Relaxed point defects in InGa3N4 (Pmn21)

Each is one defect in a periodic cell, named by the atoms that it adds and removes. Nearby atoms may have rearranged, and its site needn't be the most stable one. Unless it was free, the lattice is the bulk crystal's, which may come from another functional.

One N vacancy (Ga24In8N31, charge +2, atomic moments summing to 0.5 μB), loosely relaxed in r2SCAN:
63
Lattice="6.5456 5.6638 -5.3133 6.5456 -5.6638 -5.3133 -6.5456 5.6638 -5.3133" pbc="T T T"
N 4.806 3.719 -14
N 8.284 3.719 -14
Ga 3.287 4.674 -13.284
In 6.545 4.744 -13.296
N 4.982 1.964 -11.355
N 8.108 1.965 -11.355
N 1.531 1.958 -11.335
N 3.26 4.553 -11.337
N 1.525 7.613 -11.338
N 6.545 4.765 -11.125
In 3.256 0.939 -10.625
In 9.835 0.939 -10.625
Ga 6.545 1.272 -10.583
Ga 1.616 3.758 -10.624
Ga 4.902 3.791 -10.627
Ga 8.189 3.791 -10.627
In 3.239 6.559 -10.639
Ga 1.586 9.418 -10.628
N 4.805 -1.943 -8.692
N 8.286 -1.943 -8.693
N 0 1.105 -8.676
N 6.546 1.095 -8.692
N -1.734 3.725 -8.659
N 1.734 3.725 -8.659
N 4.807 3.713 -8.686
N 8.284 3.713 -8.686
N 0 6.762 -8.657
N 3.27 0.905 -8.462
N 9.821 0.905 -8.462
N 3.278 6.571 -8.473
Ga 3.258 -0.99 -7.97
In 6.545 -0.928 -7.98
Ga -1.637 1.903 -7.986
Ga 1.637 1.903 -7.986
Ga 4.889 1.914 -7.968
Ga 8.203 1.914 -7.968
In 0 4.742 -7.969
Ga 3.283 4.67 -7.988
In 6.545 4.736 -7.986
Ga -1.653 7.578 -7.992
Ga 1.653 7.578 -7.992
N 5.014 -3.706 -6.022
N 3.285 -1.111 -6.024
N -1.534 1.926 -6.031
N 1.533 1.926 -6.032
N 5.02 1.949 -6.024
N -3.314 4.583 -6.032
N 3.313 4.583 -6.032
N 6.546 -0.901 -5.826
N 6.546 4.778 -5.821
Ga 6.546 -4.652 -5.315
Ga 4.929 -1.906 -5.31
In 3.306 0.895 -5.326
Ga 0 0.993 -5.297
Ga 6.545 0.989 -5.313
Ga -1.887 3.609 -5.265
Ga 1.887 3.609 -5.265
Ga 4.959 3.754 -5.314
N 0 1.103 -3.358
N 3.267 0.907 -3.159
Ga 3.262 -0.993 -2.674
Ga -1.636 1.893 -2.65
Ga 1.635 1.893 -2.65

One Ga vacancy (Ga23In8N32, charge -2, atomic moments summing to 0.7 μB), loosely relaxed in r2SCAN:
63
Lattice="6.5456 5.6638 -5.3133 6.5456 -5.6638 -5.3133 -6.5456 5.6638 -5.3133" pbc="T T T"
N 4.84 3.719 -13.968
N 8.294 3.699 -13.987
Ga 3.294 4.669 -13.286
In 6.604 4.828 -13.287
N 1.528 1.936 -11.36
N 4.991 1.941 -11.335
N 8.077 1.94 -11.332
N 3.284 4.56 -11.339
N 1.531 7.601 -11.313
N 6.547 4.757 -11.11
Ga 1.621 3.739 -10.686
In 9.826 0.928 -10.613
Ga 6.53 1.011 -10.62
Ga 4.919 3.747 -10.636
Ga 8.179 3.755 -10.626
Ga -0.009 6.649 -10.606
In 3.269 6.573 -10.617
Ga 1.637 9.419 -10.623
In 3.237 0.943 -10.527
N -0.177 1.059 -8.758
N 1.74 3.952 -8.789
N 4.823 -2.018 -8.689
N 6.596 1.119 -8.673
N -1.762 3.721 -8.672
N 4.813 3.697 -8.68
N 8.297 3.714 -8.675
N -0.008 6.736 -8.652
N 8.287 -1.919 -8.638
N 3.494 0.773 -8.467
N 9.787 0.907 -8.451
N 3.27 6.548 -8.449
Ga 3.309 -1.023 -7.978
In 6.518 -0.911 -8.009
Ga -1.646 1.897 -7.976
Ga 4.92 1.877 -7.969
Ga 8.198 1.911 -7.954
In 6.55 4.716 -7.98
Ga -1.656 7.563 -7.972
Ga 1.631 7.559 -7.966
Ga 3.299 4.627 -7.937
In -0.019 4.682 -7.936
N 4.997 -3.707 -6.037
N 3.27 -1.123 -6.015
N -1.563 1.943 -6.021
N 5.037 1.957 -6.01
N -3.284 4.578 -6.02
N 3.287 4.562 -5.993
N 1.493 1.98 -5.886
N 6.526 -0.905 -5.834
N 6.559 4.749 -5.823
N -0.014 4.77 -5.781
In 3.22 0.959 -5.468
Ga 6.531 -4.658 -5.304
Ga 4.904 -1.908 -5.309
Ga 0.012 1.025 -5.318
Ga 1.628 3.729 -5.294
Ga -1.652 3.75 -5.314
Ga 4.937 3.754 -5.285
N -0.01 1.066 -3.335
N 3.282 0.907 -3.201
Ga 3.269 -0.963 -2.661
Ga -1.633 1.875 -2.651
Ga 1.655 1.898 -2.702

One In vacancy (Ga24In7N32, charge -2, atomic moments summing to 0.7 μB), loosely relaxed in r2SCAN:
63
Lattice="6.5456 5.6638 -5.3133 6.5456 -5.6638 -5.3133 -6.5456 5.6638 -5.3133" pbc="T T T"
N 4.8 3.717 -13.984
N 8.3 3.718 -13.984
Ga 3.274 4.653 -13.276
In 6.549 4.699 -13.29
N 1.534 1.939 -11.329
N 5.012 1.956 -11.344
N 8.088 1.956 -11.344
N 3.271 4.57 -11.323
N 1.54 7.613 -11.341
N 6.55 4.762 -11.11
Ga 6.55 0.979 -10.67
In 3.285 0.928 -10.633
In 9.814 0.928 -10.633
Ga 0.004 0.992 -10.622
Ga 1.591 3.778 -10.625
Ga 4.906 3.752 -10.629
Ga 8.193 3.752 -10.629
Ga 0.004 6.64 -10.586
In 3.271 6.599 -10.631
Ga 1.641 9.408 -10.617
N 4.778 -1.974 -8.673
N 8.321 -1.975 -8.673
N 0.005 1.064 -8.67
N 6.55 1.169 -8.681
N -1.802 3.65 -8.734
N 1.81 3.65 -8.733
N 4.789 3.736 -8.676
N 8.311 3.735 -8.676
N 0.005 6.814 -8.71
N 3.283 0.899 -8.461
N 9.817 0.898 -8.461
N 3.275 6.57 -8.462
In 6.55 -0.91 -8.12
Ga 3.279 -1.01 -7.962
Ga -1.61 1.922 -7.973
Ga 1.619 1.923 -7.972
Ga 4.909 1.92 -7.967
Ga 8.192 1.92 -7.967
Ga -3.203 4.678 -7.966
Ga 3.211 4.679 -7.966
In 6.55 4.735 -7.98
Ga -1.583 7.521 -7.993
Ga 1.592 7.522 -7.993
N 5.019 -3.725 -6.017
N 3.282 -1.093 -6.01
N -1.531 1.944 -6.022
N 1.539 1.944 -6.022
N 5.015 1.949 -6.028
N -3.269 4.562 -6.015
N 3.277 4.562 -6.015
N 6.55 -0.892 -5.905
N 6.55 4.751 -5.809
N 0.004 4.765 -5.537
Ga 4.963 -1.887 -5.313
In 3.284 0.936 -5.317
Ga 0.004 1.011 -5.312
Ga 4.912 3.744 -5.303
Ga -1.596 3.776 -5.339
Ga 1.604 3.776 -5.34
N 0.004 1.101 -3.355
N 3.279 0.906 -3.148
Ga -1.648 1.907 -2.649
Ga 1.656 1.907 -2.648

One interstitial N atom (Ga24In8N33, charge +1, atomic moments summing to 1.5 μB), loosely relaxed in r2SCAN:
65
Lattice="6.5456 5.6638 -5.3133 6.5456 -5.6638 -5.3133 -6.5456 5.6638 -5.3133" pbc="T T T"
N 4.824 3.709 -13.974
N 8.281 3.718 -13.99
Ga 3.3 4.658 -13.262
In 6.553 4.742 -13.268
N 1.551 1.911 -11.316
N 5.036 1.963 -11.317
N 8.145 2.037 -11.339
N 3.276 4.537 -11.325
N 1.536 7.606 -11.324
N 6.549 4.78 -11.106
In 3.305 0.903 -10.63
In 9.828 0.926 -10.631
Ga 0.006 0.992 -10.614
Ga 1.656 3.712 -10.648
Ga 4.915 3.78 -10.613
Ga 8.203 3.825 -10.621
In 3.227 6.529 -10.611
Ga 1.561 9.413 -10.614
Ga 6.621 1.286 -10.517
N 4.797 -1.956 -8.681
N -0.002 1.103 -8.66
N -1.814 3.66 -8.739
N 1.755 3.706 -8.68
N 4.802 3.718 -8.675
N 8.267 3.719 -8.681
N 0.011 6.782 -8.691
N 8.322 -1.986 -8.625
N 6.541 1.13 -8.612
N 3.275 0.907 -8.464
N 9.804 0.883 -8.464
N 3.268 6.561 -8.448
In -0.048 4.711 -8.312
Ga 3.259 -0.987 -7.973
In 6.561 -0.935 -8.008
Ga -1.656 1.883 -7.977
Ga 1.641 1.902 -7.969
Ga 3.278 4.661 -7.956
In 6.536 4.738 -7.97
Ga -1.622 7.567 -7.955
Ga 1.647 7.579 -7.969
Ga 4.88 1.925 -7.944
Ga 8.21 1.923 -7.944
N -0.578 4.687 -6.173
N 5.024 -3.739 -6.035
N 3.284 -1.074 -6.036
N -1.579 1.88 -6.022
N 1.541 1.946 -6.013
N 5.007 1.952 -6.008
N -3.394 4.551 -6.025
N 3.369 4.565 -6.009
N 6.549 -0.923 -5.797
N 6.536 4.767 -5.806
N 0.53 5.021 -5.595
Ga 4.882 -1.943 -5.369
In 3.297 0.91 -5.297
Ga -0.005 1.015 -5.298
Ga 6.543 1.01 -5.345
Ga -1.93 3.595 -5.273
Ga 4.967 3.753 -5.29
Ga 1.898 3.644 -5.225
N 0.009 1.102 -3.354
N 3.295 0.888 -3.128
Ga 3.255 -1.017 -2.655
Ga -1.634 1.886 -2.653
Ga 1.653 1.87 -2.624

One interstitial N atom (Ga24In8N33, charge +3), loosely relaxed in r2SCAN:
65
Lattice="6.5456 5.6638 -5.3133 6.5456 -5.6638 -5.3133 -6.5456 5.6638 -5.3133" pbc="T T T"
N 4.811 3.719 -13.99
N 8.278 3.717 -13.993
Ga 3.306 4.681 -13.267
In 6.547 4.742 -13.28
N 1.544 1.909 -11.327
N 4.992 1.989 -11.328
N 8.12 2 -11.334
N 3.269 4.556 -11.339
N 1.543 7.625 -11.333
N 6.546 4.772 -11.112
Ga 1.68 3.694 -10.671
In 3.281 0.918 -10.61
In 9.827 0.92 -10.614
Ga 0.002 0.992 -10.606
Ga 4.892 3.822 -10.616
Ga 8.2 3.836 -10.616
In 3.21 6.524 -10.605
Ga 1.559 9.429 -10.614
Ga 6.559 1.52 -10.465
N 4.8 -1.957 -8.676
N -0.001 1.105 -8.654
N -1.798 3.673 -8.717
N 1.77 3.69 -8.693
N 4.804 3.717 -8.677
N 8.278 3.719 -8.681
N -0.001 6.797 -8.691
N 8.309 -1.975 -8.642
N 6.543 1.12 -8.639
N 3.271 0.899 -8.454
N 9.813 0.895 -8.457
In -0.02 4.721 -8.528
N 3.262 6.558 -8.444
Ga 3.247 -0.987 -7.974
In 6.547 -0.94 -7.969
Ga -1.643 1.884 -7.977
Ga 1.638 1.893 -7.969
Ga 3.278 4.66 -7.969
In 6.539 4.731 -7.976
Ga -1.642 7.583 -7.971
Ga 1.645 7.583 -7.978
Ga 4.855 1.927 -7.945
Ga 8.231 1.927 -7.944
N -0.43 4.658 -6.128
N 5.011 -3.753 -6.027
N 3.275 -1.107 -6.04
N -1.562 1.9 -6.015
N 1.556 1.917 -6.004
N 5 1.96 -6.019
N -3.344 4.557 -6.016
N 3.336 4.558 -6.014
N 6.545 -0.914 -5.774
N 6.543 4.773 -5.811
N 0.498 5.023 -5.564
Ga 4.864 -1.97 -5.374
Ga 6.545 1.052 -5.365
In 3.325 0.864 -5.299
Ga 0.002 0.992 -5.281
Ga 4.988 3.762 -5.298
Ga -2.042 3.506 -5.204
Ga 2.059 3.502 -5.171
N 0.002 1.096 -3.348
N 3.287 0.891 -3.132
Ga 3.257 -1.006 -2.657
Ga -1.636 1.866 -2.638
Ga 1.638 1.853 -2.623

One interstitial N atom (Ga24In8N33, charge -1), loosely relaxed in r2SCAN:
65
Lattice="6.5456 5.6638 -5.3133 6.5456 -5.6638 -5.3133 -6.5456 5.6638 -5.3133" pbc="T T T"
N 4.86 3.717 -13.97
N 8.277 3.727 -13.997
In 6.568 4.749 -13.254
Ga 3.325 4.647 -13.237
N 8.099 2.024 -11.368
N 1.562 1.897 -11.281
N 5.034 2.037 -11.328
N 3.265 4.569 -11.297
N 1.525 7.601 -11.331
N 6.552 4.799 -11.094
In 3.366 0.877 -10.662
Ga 1.616 3.735 -10.66
In 9.766 0.897 -10.648
Ga 0 0.984 -10.616
Ga 6.583 1.137 -10.563
Ga 4.91 3.8 -10.605
Ga 8.192 3.795 -10.638
In 3.237 6.568 -10.612
Ga 1.555 9.405 -10.621
N -1.79 3.662 -8.763
N 4.767 -1.982 -8.713
N -0.004 1.098 -8.665
N 1.72 3.726 -8.678
N 4.786 3.745 -8.669
N 8.273 3.723 -8.7
N 0.018 6.764 -8.729
N 8.439 -2.065 -8.578
N 6.507 1.22 -8.605
N 3.277 0.909 -8.481
N 9.793 0.878 -8.471
N 3.264 6.565 -8.45
In 6.61 -0.934 -8.239
In -0.064 4.719 -8.065
Ga 3.277 -0.994 -7.988
Ga -1.663 1.888 -7.996
Ga 1.644 1.909 -7.986
Ga 8.181 1.924 -7.959
Ga 3.26 4.666 -7.955
In 6.54 4.734 -7.982
Ga -1.597 7.564 -7.956
Ga 1.634 7.58 -7.988
Ga 4.874 1.943 -7.937
N -3.436 4.535 -6.052
N -0.659 4.909 -6.077
N 5.003 -3.757 -6.03
N 3.282 -1.088 -6.045
N -1.57 1.887 -6.039
N 1.556 1.927 -6.029
N 5 1.943 -5.996
N 3.387 4.543 -6.019
N 6.546 -0.937 -5.921
N 6.532 4.761 -5.819
Ga 4.918 -1.933 -5.39
Ga 6.54 0.953 -5.374
In 3.291 0.899 -5.292
Ga 0.001 1.036 -5.3
Ga -1.854 3.671 -5.346
Ga 4.968 3.746 -5.287
Ga 1.869 3.651 -5.217
N 0.54 4.935 -5.188
N 0.019 1.108 -3.347
N 3.319 0.865 -3.126
Ga 3.27 -1.036 -2.671
Ga -1.638 1.9 -2.654
Ga 1.683 1.847 -2.588

One interstitial N atom (Ga24In8N33, charge -3), loosely relaxed in r2SCAN:
65
Lattice="6.5456 5.6638 -5.3133 6.5456 -5.6638 -5.3133 -6.5456 5.6638 -5.3133" pbc="T T T"
N 4.821 3.73 -13.964
In 6.632 4.798 -13.386
Ga 3.274 4.679 -13.28
N 1.55 2.014 -11.432
N 5.012 1.933 -11.336
N 8.101 1.873 -11.266
N 3.284 4.596 -11.328
N 1.541 7.678 -11.311
N 6.556 4.756 -11.168
Ga 8.176 3.732 -10.663
Ga 1.632 3.756 -10.67
Ga 4.934 3.757 -10.661
In 9.889 0.899 -10.62
Ga 6.542 0.974 -10.61
In 3.227 6.619 -10.576
Ga 0.049 6.684 -10.569
Ga 0.132 0.949 -10.502
In 3.259 0.929 -10.518
Ga 1.631 9.595 -10.5
N 1.662 0.054 -9.418
N 4.763 -1.94 -8.689
N 8.274 -1.903 -8.711
N 6.615 1.102 -8.666
N 1.754 3.633 -8.721
N 4.867 3.735 -8.713
N 8.267 3.741 -8.703
N -1.823 3.766 -8.727
N -0.286 1.259 -8.579
N -0.023 6.639 -8.619
N 1.736 9.065 -8.588
N 9.749 0.907 -8.458
N 3.306 6.458 -8.422
N 3.58 1.009 -8.224
Ga 3.141 -0.946 -8.092
Ga 1.647 1.711 -8.124
In 6.501 -0.917 -7.986
In -0.013 4.593 -7.997
Ga 3.291 4.56 -7.981
In 6.554 4.811 -8.003
Ga -1.643 7.554 -7.981
Ga 8.188 1.947 -7.943
Ga -1.815 1.992 -7.914
Ga 5.087 1.991 -7.884
Ga 1.636 7.384 -7.885
N 3.242 -1.127 -6.07
N 1.515 1.929 -6.096
N -3.225 4.57 -6.095
N 5.062 -3.731 -6.031
N -1.593 1.955 -5.975
N 3.258 4.526 -6.022
N 5.091 1.979 -5.927
N 6.452 4.749 -5.897
N 6.539 -0.881 -5.815
N -0.005 4.736 -5.82
In 3.297 0.924 -5.478
Ga 4.89 -1.92 -5.355
Ga -0.014 1.006 -5.38
Ga 1.619 3.722 -5.345
Ga -1.658 3.766 -5.318
Ga 4.915 3.769 -5.289
N -0.002 1.151 -3.423
N 3.259 0.951 -3.251
Ga 3.242 -0.925 -2.693
Ga -1.648 1.912 -2.657
Ga 1.646 1.946 -2.709

One interstitial N atom (Ga24In8N33, charge +2, atomic moments summing to 0.7 μB), loosely relaxed in r2SCAN:
65
Lattice="6.5456 5.6638 -5.3133 6.5456 -5.6638 -5.3133 -6.5456 5.6638 -5.3133" pbc="T T T"
N 4.816 3.716 -13.982
N 8.284 3.724 -13.994
Ga 3.304 4.669 -13.261
In 6.551 4.74 -13.275
N 1.553 1.902 -11.319
N 5.022 1.972 -11.322
N 8.146 2.038 -11.339
N 3.276 4.535 -11.329
N 1.541 7.617 -11.33
N 6.551 4.774 -11.11
Ga 1.677 3.693 -10.661
In 3.304 0.905 -10.619
In 9.828 0.928 -10.623
Ga 0.006 0.991 -10.608
Ga 4.911 3.793 -10.612
Ga 8.208 3.835 -10.621
In 3.21 6.512 -10.606
Ga 1.562 9.424 -10.614
Ga 6.609 1.383 -10.512
N 4.803 -1.958 -8.69
N 0.001 1.103 -8.656
N -1.798 3.666 -8.717
N 1.765 3.697 -8.686
N 4.806 3.718 -8.673
N 8.281 3.719 -8.68
N 0.009 6.801 -8.691
N 8.311 -1.976 -8.613
N 6.549 1.117 -8.634
N 3.275 0.906 -8.457
N 9.811 0.889 -8.462
In -0.029 4.729 -8.461
N 3.266 6.559 -8.445
Ga 3.26 -0.984 -7.975
In 6.551 -0.939 -7.971
Ga -1.647 1.874 -7.973
Ga 1.639 1.9 -7.963
Ga 3.28 4.661 -7.96
In 6.543 4.733 -7.975
Ga -1.633 7.578 -7.962
Ga 1.655 7.589 -7.972
Ga 4.875 1.925 -7.949
Ga 8.222 1.923 -7.947
N -0.54 4.668 -6.161
N 5.02 -3.743 -6.03
N 3.287 -1.079 -6.037
N -1.582 1.858 -6.016
N 1.538 1.942 -6.003
N 5.003 1.964 -6.017
N -3.358 4.546 -6.018
N 3.33 4.567 -6.006
N 6.549 -0.915 -5.767
N 6.537 4.769 -5.808
N 0.462 5.02 -5.588
Ga 4.869 -1.955 -5.37
Ga 6.543 1.046 -5.357
In 3.303 0.904 -5.302
Ga -0.003 0.995 -5.286
Ga 4.964 3.765 -5.294
Ga -1.986 3.516 -5.25
Ga 1.936 3.595 -5.183
N 0.007 1.098 -3.347
N 3.293 0.891 -3.131
Ga 3.26 -1.006 -2.655
Ga -1.633 1.875 -2.647
Ga 1.65 1.863 -2.622

One interstitial N atom (Ga24In8N33, charge -2, atomic moments summing to 0.8 μB), loosely relaxed in r2SCAN:
65
Lattice="6.5456 5.6638 -5.3133 6.5456 -5.6638 -5.3133 -6.5456 5.6638 -5.3133" pbc="T T T"
N 4.82 3.723 -13.973
In 6.615 4.781 -13.357
N 1.533 2.019 -11.437
N 5.023 1.944 -11.339
N 8.095 1.887 -11.283
N 3.285 4.587 -11.331
N 1.537 7.675 -11.309
N 6.558 4.756 -11.159
Ga 1.632 3.764 -10.667
Ga 4.936 3.764 -10.652
In 9.867 0.904 -10.619
In 3.266 0.952 -10.597
Ga 6.547 0.975 -10.615
Ga 8.172 3.732 -10.647
In 3.233 6.61 -10.592
Ga 0.034 6.684 -10.587
Ga 0.081 1.012 -10.547
Ga 1.655 9.56 -10.51
N 1.712 0.161 -9.355
N 4.783 -1.958 -8.69
N 8.279 -1.916 -8.72
N 6.605 1.092 -8.671
N 1.75 3.641 -8.717
N -1.807 3.748 -8.711
N 4.86 3.73 -8.699
N 8.267 3.734 -8.69
N -0.288 1.206 -8.615
N -0.022 6.664 -8.636
N 1.739 9.122 -8.591
N 9.739 0.898 -8.457
N 3.294 6.472 -8.435
N 3.55 0.945 -8.269
Ga 1.621 1.753 -8.098
Ga 3.195 -0.998 -8.031
Ga 9.818 -0.996 -7.972
In 6.517 -0.928 -7.987
In -0.013 4.623 -7.998
Ga 3.286 4.576 -7.979
In 6.559 4.794 -7.972
Ga -1.641 7.558 -7.983
Ga 8.18 1.937 -7.942
Ga -1.814 1.965 -7.926
Ga 5.064 1.969 -7.922
Ga 1.635 7.412 -7.904
N 1.514 1.926 -6.094
N -3.23 4.575 -6.074
N 5.036 -3.723 -6.04
N 3.248 -1.126 -6.042
N -1.584 1.952 -5.99
N 5.069 1.977 -5.969
N 3.271 4.534 -6.023
N 6.537 -0.882 -5.815
N -0.001 4.739 -5.824
N 6.5 4.773 -5.835
In 3.288 0.926 -5.442
Ga -0.016 0.999 -5.37
Ga 1.627 3.727 -5.352
Ga 4.896 -1.917 -5.34
Ga -1.646 3.762 -5.32
Ga 4.924 3.77 -5.293
N -0.004 1.126 -3.414
N 3.261 0.939 -3.23
Ga 3.246 -0.945 -2.686
Ga -1.65 1.898 -2.665
Ga 1.638 1.939 -2.717

One interstitial Ga atom (Ga25In8N32, charge +2, atomic moments summing to 0.8 μB), loosely relaxed in r2SCAN:
65
Lattice="6.5456 5.6638 -5.3133 6.5456 -5.6638 -5.3133 -6.5456 5.6638 -5.3133" pbc="T T T"
N 4.794 3.734 -13.994
N 8.284 3.72 -14.007
In 6.547 4.722 -13.322
N 1.426 1.971 -11.434
N 5.093 1.971 -11.435
N 8.078 1.94 -11.338
N 3.258 4.562 -11.323
N 1.522 7.6 -11.347
In 3.259 0.839 -11.223
N 6.568 4.778 -11.149
Ga 4.982 3.793 -10.752
Ga 1.535 3.792 -10.749
In 9.804 0.942 -10.612
Ga 6.548 0.999 -10.637
Ga 8.17 3.739 -10.649
In 3.26 6.601 -10.641
Ga 0.036 6.65 -10.597
Ga 1.61 9.398 -10.635
Ga 3.259 2.49 -9.366
N 4.781 -1.946 -8.691
N 8.271 -1.929 -8.678
N -0.038 1.083 -8.676
N 6.556 1.083 -8.677
N -1.723 3.684 -8.707
N 1.774 3.651 -8.686
N 4.744 3.652 -8.688
N 8.241 3.684 -8.708
N 0.043 6.728 -8.675
N 9.805 0.89 -8.457
N 3.259 6.584 -8.476
N 3.26 0.965 -8.155
Ga -1.589 7.585 -8.072
Ga 3.26 -1.003 -7.972
Ga 9.806 -1.002 -7.972
In 6.517 -0.942 -8.007
Ga -1.675 1.887 -7.97
Ga 8.193 1.888 -7.971
In -0.027 4.725 -7.973
In 6.544 4.726 -7.974
Ga 1.643 7.582 -7.96
Ga 3.259 4.762 -7.897
Ga 1.454 1.839 -7.768
Ga 5.065 1.84 -7.768
N -3.286 4.455 -6.087
N 4.986 -3.724 -6.022
N 3.259 -1.114 -6.011
N -1.548 1.936 -6.033
N 3.259 4.571 -5.995
N 1.483 1.959 -5.888
N 5.038 1.959 -5.888
N 6.496 -0.886 -5.834
N -0.018 4.759 -5.814
N 6.536 4.76 -5.816
Ga 6.517 -4.665 -5.324
Ga 4.893 -1.925 -5.334
In 3.26 0.91 -5.337
Ga -0.06 0.987 -5.284
Ga -1.638 3.733 -5.319
Ga 1.614 3.79 -5.292
Ga 4.905 3.79 -5.295
N -0.069 1.066 -3.361
N 3.26 0.879 -3.1
Ga 1.564 1.922 -2.758
Ga 3.259 -1.096 -2.745
Ga -1.672 1.917 -2.644

One interstitial In atom (Ga24In9N32, charge +2, atomic moments summing to 0.8 μB), loosely relaxed in r2SCAN:
65
Lattice="6.5456 5.6638 -5.3133 6.5456 -5.6638 -5.3133 -6.5456 5.6638 -5.3133" pbc="T T T"
N 4.797 3.741 -14.011
N 8.299 3.741 -14.011
In 6.548 4.699 -13.302
Ga 3.31 4.658 -13.25
N 5.034 1.94 -11.367
N 8.061 1.941 -11.368
N 1.601 7.657 -11.399
N 1.538 1.881 -11.344
N 3.321 4.577 -11.331
N 6.548 4.735 -11.141
Ga 1.71 3.687 -10.751
In 3.313 0.912 -10.691
In 9.782 0.912 -10.691
Ga 6.548 1 -10.616
Ga 4.935 3.742 -10.628
Ga 8.162 3.742 -10.628
In 3.261 6.58 -10.634
Ga 1.626 9.44 -10.633
N 0.002 7.019 -8.852
N -1.808 3.636 -8.777
N 1.813 3.635 -8.777
In 0.004 4.979 -8.838
N 0.002 1.079 -8.665
N 4.808 3.727 -8.696
N 8.287 3.728 -8.696
N 6.548 1.144 -8.646
N 4.756 -2.006 -8.521
N 8.34 -2.007 -8.52
N 3.341 0.85 -8.52
N 9.755 0.85 -8.519
N 3.252 6.541 -8.477
In 6.548 -0.921 -8.083
Ga -1.755 1.787 -8.101
Ga 1.76 1.786 -8.101
Ga 4.902 1.933 -8.016
Ga 8.194 1.933 -8.015
Ga 3.267 4.638 -7.985
In 6.547 4.706 -7.974
Ga -1.652 7.608 -7.994
Ga 1.657 7.609 -7.994
Ga 3.24 -1.006 -7.936
In 0.002 3.382 -6.932
N 4.949 1.993 -6.086
N 5.011 -3.783 -6.031
N 3.229 -1.086 -6.017
N -1.504 1.974 -6.047
N 1.509 1.973 -6.047
N -3.272 4.554 -6.025
N 3.276 4.554 -6.024
N 6.548 -0.879 -5.784
N 6.548 4.749 -5.813
Ga 6.548 1.177 -5.52
Ga 4.84 -1.977 -5.437
Ga 6.547 -4.696 -5.316
Ga 0.002 0.912 -5.28
In 3.289 0.917 -5.321
Ga 4.924 3.776 -5.319
N 0.002 4.707 -5.276
Ga -1.809 3.766 -5.083
Ga 1.813 3.766 -5.083
N 0.002 1.071 -3.364
N 3.298 0.878 -3.164
Ga 3.283 -1.025 -2.672
Ga -1.643 1.831 -2.643
Ga 1.647 1.831 -2.643

N in place of one Ga atom (Ga23In8N33, charge +2), loosely relaxed in r2SCAN:
64
Lattice="6.5456 5.6638 -5.3133 6.5456 -5.6638 -5.3133 -6.5456 5.6638 -5.3133" pbc="T T T"
N 4.755 3.693 -13.996
N 8.314 3.695 -13.997
In 6.534 4.722 -13.55
N 4.956 1.908 -11.311
N 8.113 1.908 -11.313
N 3.251 4.519 -11.328
N 6.536 4.753 -11.291
N 1.569 7.522 -11.341
N 1.173 1.908 -11.143
Ga 4.93 3.74 -10.652
Ga 8.141 3.74 -10.652
In 3.202 0.866 -10.629
In 9.864 0.865 -10.629
Ga 6.535 0.99 -10.61
Ga 1.612 3.892 -10.569
In 3.305 6.566 -10.61
Ga 1.625 9.334 -10.639
N -0.01 1.675 -10.48
N -0.01 1.386 -9.146
N 4.82 -1.978 -8.654
N 8.251 -1.979 -8.653
N 6.535 1.103 -8.669
N 4.818 3.714 -8.696
N 8.251 3.714 -8.696
N -1.754 3.773 -8.658
N 1.732 3.775 -8.66
N -0.011 6.78 -8.663
N 3.256 0.882 -8.485
N 9.812 0.881 -8.486
N 3.32 6.584 -8.39
Ga 3.275 -1.025 -7.97
Ga 9.797 -1.026 -7.969
In 6.535 -0.901 -7.988
Ga 4.897 1.902 -7.981
Ga 8.173 1.903 -7.98
Ga -1.742 1.963 -8.018
Ga 1.718 1.965 -8.019
Ga 3.311 4.66 -7.952
In -0.011 4.777 -7.92
Ga -1.664 7.569 -7.943
Ga 1.642 7.571 -7.946
In 6.534 4.695 -7.833
N -1.523 1.926 -6.087
N 1.501 1.925 -6.088
N 3.274 -1.146 -6.016
N 4.956 1.858 -6.028
N -3.291 4.525 -6.011
N 3.271 4.524 -6.01
N 5.353 -3.754 -5.829
N 6.534 -0.889 -5.814
N -0.009 4.745 -5.771
N 6.535 4.56 -5.719
Ga -0.011 0.943 -5.373
Ga 4.912 -1.775 -5.254
In 3.219 0.902 -5.298
Ga 6.535 1.022 -5.307
Ga -1.634 3.735 -5.314
Ga 1.614 3.733 -5.314
Ga 4.901 3.669 -5.324
N -0.01 1.018 -3.401
N 3.205 0.919 -3.078
Ga -1.56 1.886 -2.692
Ga 1.541 1.885 -2.69
Ga 3.213 -1.005 -2.64

N in place of one Ga atom (Ga23In8N33, charge -2), loosely relaxed in r2SCAN:
64
Lattice="6.5456 5.6638 -5.3133 6.5456 -5.6638 -5.3133 -6.5456 5.6638 -5.3133" pbc="T T T"
N 8.269 3.719 -13.979
N 4.865 3.786 -13.937
Ga 3.278 4.689 -13.268
In 6.624 4.926 -13.291
N 1.528 1.936 -11.46
N 4.951 1.947 -11.322
N 8.05 1.955 -11.334
N 3.239 4.573 -11.314
N 1.549 7.617 -11.31
N 6.518 4.767 -11.117
Ga 1.553 3.736 -10.778
In 9.773 0.899 -10.642
Ga 6.498 1.03 -10.602
Ga 4.887 3.75 -10.64
Ga 8.151 3.763 -10.606
In 3.274 6.583 -10.597
Ga -0.005 6.66 -10.613
Ga 1.63 9.439 -10.62
In 3.167 0.999 -10.399
N 0.176 1.371 -8.79
N 1.559 3.384 -8.827
N 6.719 1.16 -8.668
N 4.756 3.679 -8.677
N 8.298 3.747 -8.655
N -1.768 3.776 -8.66
N -0.014 6.733 -8.657
N 8.252 -1.873 -8.616
N 1.497 1.98 -8.599
N 3.939 0.526 -8.527
N 9.923 0.927 -8.471
N 3.184 6.427 -8.435
In 6.405 -0.877 -8.06
Ga -1.569 1.983 -7.959
Ga 3.133 4.461 -7.953
In 6.513 4.681 -7.956
Ga -3.283 4.761 -7.958
Ga -1.655 7.587 -7.958
Ga 1.603 7.558 -7.963
Ga 3.332 -1.125 -7.947
Ga 5.039 1.891 -7.944
Ga 8.301 1.936 -7.948
In 0.026 4.686 -7.923
N 4.955 -3.72 -6.013
N 3.239 -1.129 -6.001
N -1.566 1.956 -6.019
N 5.049 1.987 -5.996
N 3.242 4.523 -5.994
N -3.316 4.63 -6.004
N 6.482 -0.886 -5.862
N 1.466 1.973 -5.818
N 6.526 4.776 -5.778
N -0.055 4.784 -5.742
In 3.221 0.968 -5.498
Ga 6.544 -4.621 -5.415
Ga 4.877 -1.896 -5.296
Ga -0.019 1.017 -5.274
Ga 1.58 3.74 -5.259
Ga -1.697 3.772 -5.299
Ga 4.904 3.767 -5.263
N -1.756 3.504 -3.375
N -0.028 1.017 -3.313
N 3.295 0.952 -3.244
Ga 1.645 1.912 -2.76
Ga -1.678 1.769 -2.64
